Relaxed structures: amorphous Si93La7 oxynitride with 92% N

A learned potential made each cell by melting and quenching, and DFT then relaxed it at 0 K.

A cell of the glass, with its volume free (La3N53O5Si40), relaxed in r2SCAN+rVV10:
101
Lattice="10.471 0 0 0 10.471 0 0 0 10.471" pbc="T T T"
Si 2.606 8.52 0.094
Si 7.735 2.237 0.259
Si 0.181 2.25 0.534
N 9.182 2.943 0.66
N 1.066 8.076 0.725
N 6.31 8.877 0.721
N 7.238 5.226 0.816
Si 8.689 6.079 0.816
N 2.692 5.334 0.932
Si 1.041 4.86 1.016
N 0.348 0.573 1.064
Si 4.779 8.035 1.161
La 4.605 1.14 1.273
N 5.089 4.023 1.39
N 8.979 7.778 1.478
N 1.116 3.245 1.62
N 3.262 8.905 1.677
N 10.111 5.588 1.815
N 7.039 2.354 1.935
Si 4.006 5.232 1.997
Si 7.599 8.813 1.97
Si 6.66 4.085 2.123
N 4.849 6.746 2.312
Si 1.701 8.475 2.369
N 8.372 10.302 2.421
Si 10.067 0.133 2.508
O 2.831 1.261 2.472
Si 1.653 2.221 2.849
Si 10.194 6.952 2.945
N 5.712 0.104 3.047
Si 7.191 0.953 3.032
O 7.179 7.803 3.186
N 1.47 7.02 3.266
N 0.374 9.283 3.298
N 0.107 1.493 3.429
La 9.441 3.718 3.385
N 7.377 4.797 3.415
N 3.8 4.999 3.678
Si 7.479 6.39 3.989
Si 4.652 6.499 4.071
N 1.805 2.994 4.385
N 9.25 6.485 4.361
N 7.233 1.258 4.711
Si 5.688 0.274 4.775
Si 2.878 4.258 4.902
Si 1.95 7.117 4.946
Si 0.673 1.838 5.048
N 6.11 6.361 5.04
N 3.66 7.625 4.979
Si 0.125 9.533 5.201
N 4.285 0.961 5.409
N 1.842 5.514 5.494
N 1.303 0.326 5.586
N 9.729 2.557 5.713
N 0.623 7.991 5.744
N 6.06 9.301 5.743
N 8.979 9.927 5.742
Si 8.355 1.417 6.102
O 3.82 3.957 6.148
Si 9.719 6.918 6.098
Si 2.948 0.332 6.193
Si 4.632 8.414 6.269
Si 7.644 9.053 6.507
N 8.083 7.351 6.596
Si 6.586 6.406 6.702
N 7.252 2.425 6.984
Si 1.558 5.229 7.135
N 3.456 9.353 7.067
La 4.968 2.528 7.34
N 10.467 5.958 7.315
N 1.205 3.462 7.389
N 5.261 7.254 7.421
Si 10.035 2.778 7.466
O 6.815 5.018 7.521
N 2.873 1.205 7.722
N 9.406 1.195 7.719
Si 7.537 3.629 8.101
N 2.699 5.929 8.247
N 7.462 9.564 8.182
N 9.154 3.939 8.378
Si 2.005 2.436 8.487
Si 3.54 10.273 8.534
Si 4.245 6.649 8.656
Si 8.742 0.076 8.792
Si 10.028 5.343 8.848
N 4.97 0.16 9.327
O 3.118 3.265 9.363
N 0.859 1.742 9.503
N 4.714 5.255 9.468
N 9.974 9.491 9.461
N 6.69 3.213 9.612
N 2.293 9.859 9.617
Si 6.475 9.945 9.613
Si 2.818 4.904 9.686
N 0.9 4.824 9.804
N 9.282 6.598 9.767
Si 0.793 0.075 9.967
N 4.01 7.734 10.033
N 7.694 0.648 10.098
Si 5.908 4.56 10.354
Si 9.982 8.07 10.423

A cell of the glass, with its volume free (La3N51O4Si38), relaxed in r2SCAN+rVV10:
96
Lattice="10.4191 0 0 0 10.4191 0 0 0 10.4191" pbc="T T T"
Si 2.585 7.346 0.208
N 1.239 2.353 0.622
N 9.151 6.575 0.615
N 3.56 3.395 0.704
N 5.48 9.582 0.695
La 3.57 1.053 0.857
N 4.164 7.243 0.872
Si 7.108 10.045 0.948
N 6.362 2.639 0.988
Si 5.128 3.845 0.996
N 9.328 2.016 1.128
Si 0.213 5.758 1.13
Si 5.525 6.174 1.209
O 8.329 9.003 1.207
N 1.314 7.238 1.344
N 6.637 7.147 1.921
Si 8.275 7.481 1.857
Si 7.781 2.187 1.966
Si 0.256 2.842 2.018
N 0.111 4.53 2.288
N 5.091 4.904 2.327
O 2.339 9.894 2.338
N 7.106 0.593 2.373
Si 1.602 8.329 2.711
La 4.881 8.584 2.977
N 8.206 3.12 3.313
N 1.123 2.038 3.403
N 9.038 7.249 3.378
N 0.402 9.263 3.578
Si 1.445 0.277 3.676
N 2.648 7.578 3.759
Si 4.754 4.774 3.946
Si 7.042 0.33 4.051
La 9.208 5.018 4.247
N 3.75 3.36 4.419
Si 9.908 8.136 4.499
N 8.648 0.78 4.65
N 6.446 9.314 4.591
Si 2.017 2.986 4.666
N 4.769 6.352 4.681
N 6.348 1.72 4.801
Si 7.962 2.417 4.844
O 1.36 4.567 4.773
N 2.443 0.33 4.974
N 6.013 4.307 5.15
Si 3.435 7.29 5.18
Si 5.155 2.768 5.354
N 0.331 6.963 5.609
N 4.068 8.738 5.931
Si 1.41 5.667 6.007
Si 5.742 5.783 6.024
N 9.39 8.891 6.045
Si 8.928 0.048 6.075
Si 5.798 8.892 6.076
N 8.661 3.21 6.159
N 1.658 2.538 6.32
Si 2.733 9.812 6.281
N 2.875 6.38 6.526
N 6.491 7.318 6.454
N 4.544 2.121 6.789
Si 0.139 8.018 7.008
N 1.481 9.053 7.302
Si 2.946 2.158 7.379
N 0.727 4.941 7.388
N 8.499 0.724 7.516
N 6.05 10.002 7.459
N 5.183 5.251 7.622
Si 8.505 2.546 7.701
Si 0.846 3.279 7.681
N 3.115 0.379 7.78
Si 4.897 0.791 7.859
Si 3.914 6.412 8.041
Si 6.667 7.362 8.155
N 10.31 7.21 8.544
Si 7.531 10.088 8.495
N 9.982 2.614 8.625
N 7.619 6.005 8.641
N 2.287 3.056 8.659
N 7.147 3.133 8.667
N 5.04 7.64 8.721
Si 6.459 4.761 8.823
Si 1.01 5.881 8.783
N 7.845 8.447 8.83
Si 1.928 9.834 8.783
N 2.607 6.441 9.132
N 4.98 1.436 9.374
Si 8.804 7.046 9.398
O 0.717 0.272 9.519
Si 6.496 1.99 9.817
N 7.509 0.576 9.947
N 2.894 9.022 9.98
Si 10.356 1.708 10.105
Si 4.624 8.52 10.146
N 0.909 4.932 10.193
Si 2.131 3.609 10.289
N 5.725 5.041 10.335

A cell of the glass, with its volume free (La3N53O5Si40), relaxed in r2SCAN+rVV10:
101
Lattice="10.4829 0 0 0 10.4829 0 0 0 10.4829" pbc="T T T"
Si 8.512 5.562 0.053
Si 5.744 6.964 0.155
N 8.607 3.886 0.54
N 6.771 8.276 0.504
Si 10.37 8.017 0.778
N 8.932 9.44 0.988
N 8.999 6.873 1.089
N 4.391 0.737 1.3
Si 8.355 0.69 1.271
Si 4.047 5.057 1.338
N 2.391 5.857 1.251
O 1.52 1.219 1.364
Si 1.746 4.272 1.566
N 3.511 8.338 1.646
N 5.181 6.263 1.659
Si 9.227 3.461 2.039
Si 7.832 8.063 1.964
N 9.442 1.738 2.152
Si 2.327 7.213 2.32
N 7.05 0.89 2.35
N 0.278 4.227 2.423
N 0.777 8.012 2.361
N 3.332 3.921 2.451
Si 5.369 0.886 2.61
Si 4.775 7.587 2.71
La 2.494 0.007 2.957
N 6.342 8.17 3.094
N 8.024 3.754 3.308
Si 7.216 2.2 3.541
N 8.735 8.099 3.497
N 5.525 2.444 3.561
N 3.397 7.098 3.748
Si 10.317 8.63 3.672
Si 9.799 1.334 3.832
O 4.75 10.375 3.788
Si 4.076 3.343 3.957
N 10.437 10.258 4.049
Si 0.42 4.203 4.151
N 0.419 2.509 4.491
Si 7.343 8.037 4.495
N 8.264 1.415 4.693
N 3.149 2.215 4.717
Si 7.955 4.851 4.657
N 9.604 5.233 4.762
N 1.498 5.39 4.91
N 7.087 6.364 5.031
Si 3.118 6.017 5.077
N 4.185 4.704 5.169
N 0.607 8.073 5.178
N 2.068 0.132 5.435
Si 0.137 6.383 5.415
Si 1.739 1.84 5.511
N 7.482 9.258 5.777
Si 0.63 9.868 5.906
Si 8.23 0.368 6.05
La 4.497 0.484 6.065
N 7.466 4.206 6.208
N 9.818 0.218 6.728
Si 6.903 5.8 6.665
N 3.02 6.844 6.698
N 5.157 2.706 6.784
Si 4.312 4.131 6.822
Si 1.552 7.673 6.906
N 1.3 2.186 7.084
Si 6.783 2.882 7.122
N 0.159 6.66 7.13
N 5.301 8.304 7.071
N 7.283 1.227 7.221
Si 6.936 8.541 7.282
N 7.783 7.024 7.518
N 1.361 9.167 7.517
N 5.395 5.474 7.637
Si 4.451 7.078 7.797
Si 0.019 1.405 7.863
La 0.684 4.328 7.926
N 3.099 4.18 7.99
Si 9.314 6.851 8.25
N 9.58 2.66 8.488
N 7.389 9.513 8.625
Si 6.997 0.65 8.837
N 6.945 3.396 8.786
O 5.402 0.78 9.113
Si 1.526 9.661 9.132
N 9.493 5.522 9.191
N 0.705 0.663 9.326
Si 5.911 4.631 9.283
O 9.418 8.167 9.289
Si 3.222 3.557 9.504
O 3.16 1.846 9.642
Si 8.385 2.863 9.628
N 4.3 7.235 9.586
N 3.193 9.793 9.638
Si 8.056 8.839 10.006
N 6.826 5.793 10.068
Si 4.191 0.591 10.171
N 7.936 1.251 10.17
N 1.328 8.283 10.245
N 4.544 4.257 10.331
Si 1.531 1.755 10.378
N 1.682 3.531 10.43
Si 3.148 8.28 10.44

A cell of the glass, with its volume free (La3N51O4Si38), relaxed in r2SCAN+rVV10:
96
Lattice="10.32 0 0 0 10.32 0 0 0 10.32" pbc="T T T"
Si 9.13 5.994 0.032
La 6.593 3.313 0.119
N 7.054 0.925 0.494
N 4.115 4.701 0.533
N 5.893 6.934 0.782
N 2.152 2.52 0.866
Si 4.101 6.697 0.898
Si 3.274 1.185 1.049
Si 0.45 2.257 0.956
N 7.975 5.114 1.005
N 2.334 6.538 1.229
Si 9.699 9.717 1.192
N 10.139 6.058 1.448
N 0.246 0.768 1.736
N 4.581 2.269 1.75
Si 6.952 0.225 2.002
Si 6.716 6.043 2.033
N 9.902 3.226 2.072
Si 4.515 4.037 2.068
Si 9.248 4.792 2.127
Si 1.014 7.057 2.121
N 8.255 9.427 2.138
N 0.462 8.699 2.158
N 2.862 10.225 2.211
N 6.005 4.599 2.459
N 4.125 7.427 2.608
N 5.408 10.064 2.635
Si 1.254 10.157 2.78
Si 4.059 9.109 2.955
Si 5.111 1.424 3.158
N 6.871 1.556 3.242
N 3.38 4.529 3.252
N 7.42 7.003 3.412
Si 3.208 6.259 3.543
Si 8.489 8.505 3.618
N 1.548 6.707 3.712
Si 9.864 3.191 3.828
N 8.979 4.696 3.818
N 3.721 1.8 4.247
Si 2.821 3.31 4.264
N 1.224 0.262 4.547
N 1.102 3.443 4.453
Si 8.374 6.088 4.596
N 9.496 7.486 4.589
Si 7.721 1.229 4.651
N 3.72 9.352 4.694
N 9.251 1.979 4.852
N 8.491 9.926 4.852
N 3.734 6.499 5.138
Si 0.752 7.153 5.146
Si 2.933 0.523 5.174
Si 10.038 0.514 5.437
Si 3.437 8.038 5.769
O 6.724 1.559 5.901
N 2.916 3.915 5.938
Si 1.129 4.314 5.943
N 5.668 4.616 5.94
Si 4.166 5.155 6.118
O 1.75 8.152 6.053
N 0.468 5.826 6.233
N 8.03 5.859 6.287
La 6.989 8.556 6.742
N 2.999 1.105 6.905
O 0.041 0.532 7.114
Si 6.725 5.013 7.137
N 4.253 8.29 7.207
Si 2.514 2.767 7.253
N 0.865 3.32 7.298
Si 9.41 6.236 7.286
Si 6.907 2.068 7.46
N 9.222 7.922 7.499
O 3.69 5.638 7.607
N 7.167 3.623 8.015
N 8.003 0.907 8.177
Si 4.505 6.913 8.201
N 6.204 6.448 8.304
N 5.653 1.289 8.378
Si 4.009 1.336 8.537
La 2.251 9.176 8.52
Si 9.616 0.925 8.639
N 3.386 2.931 8.686
Si 0.27 3.911 8.806
N 9.463 5.239 8.767
N 6.481 8.982 9.029
Si 9.625 8.235 9.091
Si 6.768 0.274 9.297
N 0.81 7.518 9.397
N 10.159 2.361 9.588
N 1.573 4.73 9.601
N 3.563 7.183 9.603
Si 6.743 7.473 9.71
N 9.82 9.857 9.719
N 3.483 0.419 9.851
Si 1.929 6.407 9.908
Si 2.858 3.76 10.134
N 8.43 7.48 10.074

A cell of the glass, with its volume free (La3N53O5Si40), relaxed in r2SCAN+rVV10:
101
Lattice="10.5106 0 0 0 10.5106 0 0 0 10.5106" pbc="T T T"
Si 1.567 5.545 0.087
N 0.549 7.175 0.061
O 2.234 1.14 0.396
N 6.558 1.169 0.411
Si 0.935 8.775 0.419
N 8.4 3.759 0.746
Si 7.9 0.163 0.775
N 4.841 7.686 0.833
Si 2.735 2.562 1.012
Si 8.17 5.391 1.048
Si 5.386 6.12 1.122
N 4.309 10.343 1.18
N 4.519 2.571 1.422
N 9.156 1.074 1.543
O 7.391 9.321 1.547
Si 5.402 1.105 1.636
Si 8.675 2.671 1.909
N 1.462 5.568 1.851
Si 4.068 8.775 1.923
N 4.211 5.312 2.036
N 6.797 5.816 2.019
O 9.307 6.032 1.98
N 0.482 9.394 2.02
N 2.674 7.844 2.415
N 2.463 3.217 2.536
Si 10.203 0.298 2.672
Si 4.105 3.7 2.658
Si 2.833 6.156 2.672
Si 0.117 5.717 2.837
N 6.45 0.638 3.114
Si 6.648 9.343 3.057
N 0.853 1.362 3.317
Si 1.297 8.436 3.258
N 4.915 8.988 3.461
N 8.357 2.762 3.572
Si 1.236 3.041 3.643
N 10.487 4.254 3.723
Si 6.932 6.355 3.662
N 7.492 7.974 3.708
N 0.119 7.209 3.866
N 9.121 0.001 3.991
Si 7.814 1.17 4.08
N 4.581 3.609 4.287
N 2.85 5.895 4.343
N 2.06 9.398 4.449
Si 8.995 7.548 4.505
Si 1.643 0.583 4.669
N 3.388 0.864 4.667
Si 3.827 9.695 4.671
Si 9.007 3.909 4.841
N 8.322 5.8 4.786
N 5.782 5.969 4.882
Si 4.246 5.218 4.99
Si 3.757 2.423 5.215
N 2.056 2.994 5.195
N 7.754 1 5.808
N 7.397 3.655 5.839
N 8.983 8.632 5.794
Si 9.362 10.492 5.811
N 0.501 0.92 5.954
Si 6.942 5.278 5.989
N 10.035 3.678 6.246
La 1.439 5.634 6.288
N 4.391 9.542 6.424
Si 0.868 2.598 6.45
N 4.887 2.07 6.562
Si 6.774 2.235 6.59
O 3.841 5.073 6.57
N 1.755 8.337 7.313
Si 4.559 0.603 7.403
Si 8.642 8.463 7.438
N 6.748 5.445 7.636
N 9.587 10.02 7.568
N 1.836 3.284 7.71
Si 3.165 9.056 7.714
Si 5.685 8.869 7.858
N 9.83 7.434 8.106
N 7.114 8.031 8.126
Si 0.411 8.837 8.134
N 5.937 10.494 8.21
N 6.918 2.36 8.299
La 8.668 3.859 8.439
N 3.305 0.163 8.536
N 4.36 8.064 8.514
La 4.139 4.224 8.669
Si 6.94 6.439 8.94
Si 9.848 0.47 9.083
N 10.299 2.083 9.099
Si 6.889 0.972 9.23
Si 1.005 3.28 9.18
N 0.282 4.96 9.44
Si 9.957 6.502 9.534
N 0.368 9.724 9.625
N 8.299 0.081 9.656
N 2.993 6.072 9.811
O 5.797 5.759 10.023
N 8.298 6.181 9.982
Si 3.679 7.573 10.02
Si 3.186 10.471 10.308
N 2.175 3.667 10.385
N 2.622 8.877 10.469

A cell of the glass, with its volume free (La3N53O5Si40), relaxed in r2SCAN+rVV10:
101
Lattice="10.5156 0 0 0 10.5156 0 0 0 10.5156" pbc="T T T"
Si 9.147 9.076 0.043
N 6.505 0.593 0.095
La 4.988 2.755 0.215
Si 2.313 5.198 0.228
N 7.414 8.657 0.172
La 2.223 8.907 0.17
O 3.242 1.096 0.281
Si 4.83 7.372 0.494
Si 9.897 6.206 0.64
N 10.105 7.878 0.706
N 9.265 0.075 0.943
O 0.906 5.672 0.895
N 4.594 8.984 0.92
Si 6.131 9.644 0.955
Si 0.33 0.855 1.179
Si 7.809 0.93 1.206
N 3.136 4.108 1.22
N 7.944 2.536 1.342
Si 7.017 5.521 1.291
N 5.755 6.605 1.644
N 8.597 5.972 1.797
N 1.172 10.037 1.785
N 0.643 2.121 2.389
N 6.352 4.385 2.382
N 6.997 10.26 2.388
Si 7.523 3.197 2.79
Si 2.927 4.116 2.905
La 8.81 8.53 2.972
Si 5.5 5.84 3.177
Si 0.062 3.475 3.431
N 1.329 4.752 3.381
N 1.988 7.918 3.444
Si 1.251 9.536 3.382
N 8.944 3.958 3.555
Si 8.697 5.651 3.584
O 4.817 0.045 3.765
Si 6.384 0.428 3.816
Si 1.702 1.726 3.805
N 6.789 2.078 3.835
N 3.183 2.638 3.807
N 4.078 5.017 3.836
Si 1.106 6.382 3.952
N 7.132 6.237 4.144
N 9.978 6.624 4.117
N 4.858 7.354 4.106
N 2.213 0.174 4.178
N 10.318 9.726 4.274
Si 3.324 7.856 4.58
N 0.545 2.538 4.838
Si 3.706 0.046 4.936
Si 6.065 6.979 5.263
Si 4.007 2.831 5.375
N 6.929 0.283 5.486
Si 6.991 2.095 5.524
Si 3.7 5.406 5.478
N 2.31 6.52 5.458
N 3.67 9.084 5.762
N 5.677 3.2 5.98
Si 10.42 9.772 5.974
N 3.89 1.274 6.066
O 6.531 8.212 6.109
N 8.467 2.537 6.156
Si 10.209 2.335 6.261
N 3.095 4.023 6.297
N 5.209 5.872 6.279
N 8.993 8.906 6.463
Si 7.365 9.516 6.524
N 1.175 8.829 6.716
Si 1.507 7.158 6.936
N 10.513 0.754 6.957
Si 5.76 4.473 7.19
Si 2.811 9.128 7.263
N 10.165 3.533 7.632
N 0.083 6.546 7.615
Si 4.132 1.224 7.757
Si 8.475 3.038 7.789
Si 9.441 7.942 7.841
N 7.369 4.378 7.893
N 2.913 7.478 7.915
Si 3.001 3.981 8.044
N 6.864 9.707 8.166
N 5.597 1.707 8.396
N 8.018 7.149 8.449
N 3.114 10.388 8.367
N 3.006 2.37 8.467
N 4.489 4.778 8.494
Si 0.166 4.957 8.477
Si 9.961 0.559 8.63
N 8.439 1.53 8.741
Si 4.07 6.508 8.802
Si 6.857 0.745 8.92
N 1.814 4.786 9.032
Si 7.947 5.532 9.034
N 9.736 9.342 8.96
Si 6.851 8.24 9.089
N 5.417 7.387 9.331
Si 2.348 1.182 9.47
N 9.506 5.25 9.71
N 0.691 1.006 9.882
O 6.914 5.179 10.242
N 3.365 6.564 10.448
